Relaxed crystal structures

K3DyV2O8 (P-3m1), relaxed in r2SCAN:
{"group": "P-3m1", "cell": {"a": 5.917, "c": 7.52}, "sites": [["K", "1a", 0, 0, 0], ["K", "2d", "1/3", "2/3", 0.3183], ["Dy", "1b", 0, 0, 0.5], ["V", "2d", "1/3", "2/3", 0.7609], ["O", "2d", "1/3", "2/3", 0.9795], ["O", "6i", 0.1751, 0.8249, 0.6789]]}

Rb3ScNb2O8 (P-3m1), relaxed in r2SCAN:
{"group": "P-3m1", "cell": {"a": 6.033, "c": 7.833}, "sites": [["Rb", "1a", 0, 0, 0], ["Rb", "2d", "1/3", "2/3", 0.3112], ["Sc", "1b", 0, 0, 0.5], ["Nb", "2d", "1/3", "2/3", 0.7421], ["O", "2d", "1/3", "2/3", 0.9704], ["O", "6i", 0.1652, 0.8348, 0.6591]]}

K3DyNb2O8 (P-3m1), relaxed in r2SCAN:
{"group": "P-3m1", "cell": {"a": 6.098, "c": 7.603}, "sites": [["K", "1a", 0, 0, 0], ["K", "2d", "1/3", "2/3", 0.336], ["Dy", "1b", 0, 0, 0.5], ["Nb", "2d", "1/3", "2/3", 0.7735], ["O", "2d", "1/3", "2/3", 1.0091], ["O", "6i", 0.1696, 0.8304, 0.6797]]}

K3ScV2O8 (P-3m1), relaxed in PBEsol:
{"group": "P-3m1", "cell": {"a": 5.741, "c": 7.402}, "sites": [["K", "1a", 0, 0, 0], ["K", "2d", "1/3", "2/3", 0.3165], ["Sc", "1b", 0, 0, 0.5], ["V", "2d", "1/3", "2/3", 0.7498], ["O", "2d", "1/3", "2/3", 0.9723], ["O", "6i", 0.1699, 0.8301, 0.6679]]}

Rb3DyV2O8 (P-3m1), relaxed in r2SCAN:
{"group": "P-3m1", "cell": {"a": 5.996, "c": 7.843}, "sites": [["Rb", "1a", 0, 0, 0], ["Rb", "2d", "1/3", "2/3", 0.3014], ["Dy", "1b", 0, 0, 0.5], ["V", "2d", "1/3", "2/3", 0.7439], ["O", "2d", "1/3", "2/3", 0.954], ["O", "6i", 0.176, 0.824, 0.6688]]}

Rb3ScV2O8 (P-3m1), relaxed in r2SCAN:
{"group": "P-3m1", "cell": {"a": 5.839, "c": 7.793}, "sites": [["Rb", "1a", 0, 0, 0], ["Rb", "2d", "1/3", "2/3", 0.2934], ["Sc", "1b", 0, 0, 0.5], ["V", "2d", "1/3", "2/3", 0.73], ["O", "2d", "1/3", "2/3", 0.9417], ["O", "6i", 0.1712, 0.8288, 0.6568]]}

Rb3DyNb2O8 (P-3m1), relaxed in r2SCAN:
{"group": "P-3m1", "cell": {"a": 6.187, "c": 7.896}, "sites": [["Rb", "1a", 0, 0, 0], ["Rb", "2d", "1/3", "2/3", 0.3187], ["Dy", "1b", 0, 0, 0.5], ["Nb", "2d", "1/3", "2/3", 0.7557], ["O", "2d", "1/3", "2/3", 0.9823], ["O", "6i", 0.1701, 0.8299, 0.6708]]}

K3ScNb2O8 (P-3m1), relaxed in r2SCAN:
{"group": "P-3m1", "cell": {"a": 5.93, "c": 7.501}, "sites": [["K", "1a", 0, 0, 0], ["K", "2d", "1/3", "2/3", 0.3353], ["Sc", "1b", 0, 0, 0.5], ["Nb", "2d", "1/3", "2/3", 0.7641], ["O", "2d", "1/3", "2/3", 1.0028], ["O", "6i", 0.1649, 0.8351, 0.6694]]}
